Relaxed crystal structures

BiOCl (R-3m), relaxed in r2SCAN+rVV10:
{"group": "R-3m", "cell": {"a": 3.96, "c": 28.09}, "sites": [["Bi", "6c", 0, 0, 0.3864], ["O", "6c", 0, 0, 0.3046], ["Cl", "6c", 0, 0, 0.116]]}

Sr6O5Cl2 (R-3m), relaxed in r2SCAN+rVV10:
{"group": "R-3m", "cell": {"a": 3.731, "c": 63.296}, "sites": [["O", "3a", 0, 0, 0], ["Sr", "6c", 0, 0, 0.3103], ["O", "6c", 0, 0, 0.3793], ["Sr", "6c", 0, 0, 0.069], ["O", "6c", 0, 0, 0.2413], ["Sr", "6c", 0, 0, 0.4485], ["Cl", "6c", 0, 0, 0.143]]}

Sr9C28O6 (P-3), relaxed in r2SCAN+rVV10:
{"group": "P-3", "cell": {"a": 6.538, "c": 13.968}, "sites": [["Sr", "1a", 0, 0, 0], ["Sr", "2d", "1/3", "2/3", -0.0002], ["Sr", "6g", 0.3293, 0.3303, 0.205], ["O", "6g", 0.3331, -0.0015, 0.1043], ["C", "2c", 0, 0, 0.3779], ["C", "2d", "2/3", "1/3", 0.3791], ["C", "6g", 0.5247, 0.9049, 0.3871], ["C", "6g", 0.8095, 0.7612, 0.3819], ["C", "6g", 0.1425, 0.4288, 0.3825], ["C", "6g", 0.8583, 0.5721, 0.3864]]}

Sr9C28O6 (P312), relaxed in r2SCAN+rVV10:
{"group": "P312", "cell": {"a": 6.538, "c": 13.911}, "sites": [["Sr", "1a", 0, 0, 0], ["Sr", "1c", "1/3", "2/3", 0], ["Sr", "1e", "2/3", "1/3", 0], ["Sr", "6l", 0.3294, 0.3305, 0.2055], ["O", "6l", 0.3335, -0.0007, 0.1048], ["C", "2g", 0, 0, 0.3791], ["C", "2i", "2/3", "1/3", 0.3804], ["C", "6l", 0.5247, 0.9049, 0.3882], ["C", "6l", 0.8095, 0.7612, 0.3831], ["C", "6l", 0.1425, 0.4288, 0.3838], ["C", "6l", 0.8583, 0.5721, 0.388]]}

Sr2C13O2 (P321), relaxed in r2SCAN+rVV10:
{"group": "P321", "cell": {"a": 8.806, "c": 12.279}, "sites": [["Sr", "2d", "1/3", "2/3", 0.0999], ["Sr", "6g", 0.8339, 0.6671, 0.1012], ["O", "2d", "2/3", "1/3", 0.0936], ["O", "6g", 0.1662, 0.3334, 0.0924], ["C", "2d", "1/3", "2/3", 0.3614], ["C", "2d", "2/3", "1/3", 0.3611], ["C", "6g", 0.1283, 0.1795, 0.361], ["C", "6g", 0.205, 0.487, 0.3611], ["C", "6g", 0.359, 0.1025, 0.3612], ["C", "6g", 0.4358, 0.4102, 0.3612], ["C", "6g", 0.8718, 0.8206, 0.361], ["C", "6g", 0.7948, 0.5126, 0.3614], ["C", "6g", 0.6411, 0.8975, 0.3611], ["C", "6g", 0.564, 0.5898, 0.3608]]}

Sr2C13O2 (P321), relaxed in optB88-vdW:
{"group": "P321", "cell": {"a": 8.844, "c": 12.361}, "sites": [["Sr", "2d", "1/3", "2/3", 0.1007], ["Sr", "6g", 0.8338, 0.667, 0.1018], ["O", "2d", "2/3", "1/3", 0.0926], ["O", "6g", 0.1663, 0.3333, 0.0916], ["C", "2d", "1/3", "2/3", 0.3625], ["C", "2d", "2/3", "1/3", 0.3624], ["C", "6g", 0.1283, 0.1795, 0.3622], ["C", "6g", 0.205, 0.487, 0.3622], ["C", "6g", 0.359, 0.1026, 0.3622], ["C", "6g", 0.4358, 0.4102, 0.3623], ["C", "6g", 0.8718, 0.8206, 0.3622], ["C", "6g", 0.7948, 0.5126, 0.3625], ["C", "6g", 0.6411, 0.8975, 0.3623], ["C", "6g", 0.564, 0.5898, 0.3619]]}

Sr4C26O3(CO3) (P321), relaxed in r2SCAN+rVV10:
{"group": "P321", "cell": {"a": 8.846, "c": 12.679}, "sites": [["Sr", "2d", "1/3", "2/3", 0.095], ["Sr", "6g", 0.8521, 0.7035, 0.1053], ["C", "2d", "2/3", "1/3", 0.14], ["O", "6g", 0.5821, 0.1653, 0.1377], ["O", "6g", 0.1677, 0.336, 0.0824], ["C", "2d", "1/3", "2/3", 0.3631], ["C", "2d", "2/3", "1/3", 0.3697], ["C", "6g", 0.1284, 0.1797, 0.3645], ["C", "6g", 0.2049, 0.487, 0.3638], ["C", "6g", 0.3593, 0.1027, 0.3664], ["C", "6g", 0.4359, 0.4102, 0.3666], ["C", "6g", 0.8717, 0.8204, 0.3647], ["C", "6g", 0.7949, 0.5127, 0.3685], ["C", "6g", 0.641, 0.8975, 0.3648], ["C", "6g", 0.564, 0.5896, 0.3655]]}

Sr3C14O3 (P21), relaxed in r2SCAN+rVV10:
{"group": "P2_1", "cell": {"a": 6.567, "b": 11.193, "c": 12.563, "beta": 82.9}, "sites": [["Sr", "2a", 0.0997, 0, 0.1044], ["Sr", "2a", 0.1011, 0.3333, 0.1049], ["Sr", "2a", 0.0999, 0.6669, 0.1047], ["Sr", "2a", 0.6001, 0.0003, 0.1053], ["Sr", "2a", 0.6007, 0.3334, 0.1044], ["Sr", "2a", 0.5999, 0.6667, 0.1045], ["O", "2a", 0.353, 0.1664, 0.0927], ["O", "2a", 0.3533, 0.5002, 0.0924], ["O", "2a", 0.3529, 0.8337, 0.0928], ["O", "2a", 0.8537, 0.167, 0.0923], ["O", "2a", 0.8531, 0.4999, 0.0933], ["O", "2a", 0.8525, 0.8334, 0.0925], ["C", "2a", 0.0149, 0.0833, 0.3618], ["C", "2a", -0.0569, 0.2976, 0.3636], ["C", "2a", 0.8711, 0.5119, 0.3654], ["C", "2a", 0.8001, 0.7262, 0.3646], ["C", "2a", 0.7292, 0.9404, 0.3627], ["C", "2a", 0.6574, 0.1548, 0.3627], ["C", "2a", 0.5858, 0.3691, 0.3645], ["C", "2a", 0.514, 0.5832, 0.3657], ["C", "2a", 0.4431, 0.7976, 0.3635], ["C", "2a", 0.3722, 0.0119, 0.3616], ["C", "2a", 0.3002, 0.2262, 0.3632], ["C", "2a", 0.2282, 0.4406, 0.3655], ["C", "2a", 0.1571, 0.6547, 0.3657], ["C", "2a", 0.086, 0.8689, 0.3631], ["C", "2a", 0.8721, 0.8453, 0.3637], ["C", "2a", -0.0573, 0.631, 0.3656], ["C", "2a", 0.0144, 0.417, 0.3652], ["C", "2a", 0.0865, 0.2026, 0.3626], ["C", "2a", 0.158, -0.0118, 0.3617], ["C", "2a", 0.2291, 0.7739, 0.3641], ["C", "2a", 0.3, 0.5596, 0.3658], ["C", "2a", 0.3714, 0.3454, 0.3647], ["C", "2a", 0.4436, 0.1312, 0.3625], ["C", "2a", 0.5151, 0.9168, 0.3624], ["C", "2a", 0.5859, 0.7026, 0.3649], ["C", "2a", 0.6573, 0.4883, 0.3652], ["C", "2a", 0.729, 0.2739, 0.3632], ["C", "2a", 0.8007, 0.0597, 0.3621]]}

Sr3C14O3 (P-6), relaxed in r2SCAN+rVV10:
{"group": "P-6", "cell": {"a": 4.25, "c": 46.752}, "sites": [["Sr", "1c", "1/3", "2/3", 0], ["O", "1e", "2/3", "1/3", 0], ["Sr", "2i", "2/3", "1/3", 0.0549], ["O", "2h", "1/3", "2/3", 0.0549], ["Sr", "2h", "1/3", "2/3", 0.1098], ["O", "2i", "2/3", "1/3", 0.1095], ["Sr", "2i", "2/3", "1/3", 0.1646], ["O", "2h", "1/3", "2/3", 0.1653], ["Sr", "2h", "1/3", "2/3", 0.2194], ["O", "2i", "2/3", "1/3", 0.2173], ["C", "6l", 0.3331, -0.0004, 0.2859], ["C", "6l", 0.6665, -0.0004, 0.2859], ["C", "2g", 0, 0, 0.3573], ["C", "2h", "1/3", "2/3", 0.3573], ["C", "2i", "2/3", "1/3", 0.3573], ["C", "6l", 0.3333, 0, 0.3573], ["C", "6l", 0.3333, 0, 0.4287], ["C", "6l", 0.6667, 0, 0.4287], ["C", "1b", 0, 0, 0.5], ["C", "1d", "1/3", "2/3", 0.5], ["C", "1f", "2/3", "1/3", 0.5], ["C", "3k", 0.3333, 0, 0.5]]}

Sr3C14O3 (P-1), relaxed in r2SCAN+rVV10:
{"group": "P-1", "cell": {"a": 6.566, "b": 11.195, "c": 12.465, "alpha": 85.37, "beta": 87.84, "gamma": 89.99}, "sites": [["Sr", "2i", 0.1181, 0.0737, 0.1053], ["Sr", "2i", 0.1174, 0.4074, 0.1052], ["Sr", "2i", 0.1171, 0.7406, 0.1048], ["Sr", "2i", 0.6179, 0.0739, 0.1048], ["Sr", "2i", 0.617, 0.4072, 0.1048], ["Sr", "2i", 0.6176, 0.7407, 0.1057], ["O", "2i", 0.3685, 0.2416, 0.0929], ["O", "2i", 0.3682, 0.5754, 0.0933], ["O", "2i", 0.3684, 0.9079, 0.0931], ["O", "2i", 0.8684, 0.2416, 0.0937], ["O", "2i", 0.8678, 0.5748, 0.0928], ["O", "2i", 0.8689, 0.9085, 0.0928], ["C", "2i", 0.0778, 0.7981, 0.3634], ["C", "2i", 0.0063, 0.0122, 0.3652], ["C", "2i", 0.9346, 0.2263, 0.3671], ["C", "2i", 0.8635, 0.4408, 0.366], ["C", "2i", 0.7923, 0.6551, 0.3641], ["C", "2i", 0.7205, 0.8695, 0.3641], ["C", "2i", 0.6492, 0.0836, 0.3663], ["C", "2i", 0.5776, 0.2976, 0.3672], ["C", "2i", 0.5063, 0.5122, 0.365], ["C", "2i", 0.4351, 0.7267, 0.3633], ["C", "2i", 0.3634, 0.9409, 0.3647], ["C", "2i", 0.2918, 0.155, 0.367], ["C", "2i", 0.2207, 0.3692, 0.367], ["C", "2i", 0.1491, 0.5836, 0.3647], ["C", "2i", 0.9355, 0.56, 0.365], ["C", "2i", 0.0065, 0.3455, 0.367], ["C", "2i", 0.0779, 0.1314, 0.3668], ["C", "2i", 0.1497, 0.9173, 0.3641], ["C", "2i", 0.221, 0.703, 0.3634], ["C", "2i", 0.2925, 0.4885, 0.3656], ["C", "2i", 0.3637, 0.274, 0.3673], ["C", "2i", 0.4349, 0.0599, 0.3661], ["C", "2i", 0.5068, 0.8459, 0.364], ["C", "2i", 0.5783, 0.6315, 0.3639], ["C", "2i", 0.6494, 0.4171, 0.3662], ["C", "2i", 0.7209, 0.2027, 0.3669], ["C", "2i", 0.7923, 0.9886, 0.3649], ["C", "2i", 0.8638, 0.7744, 0.3636]]}
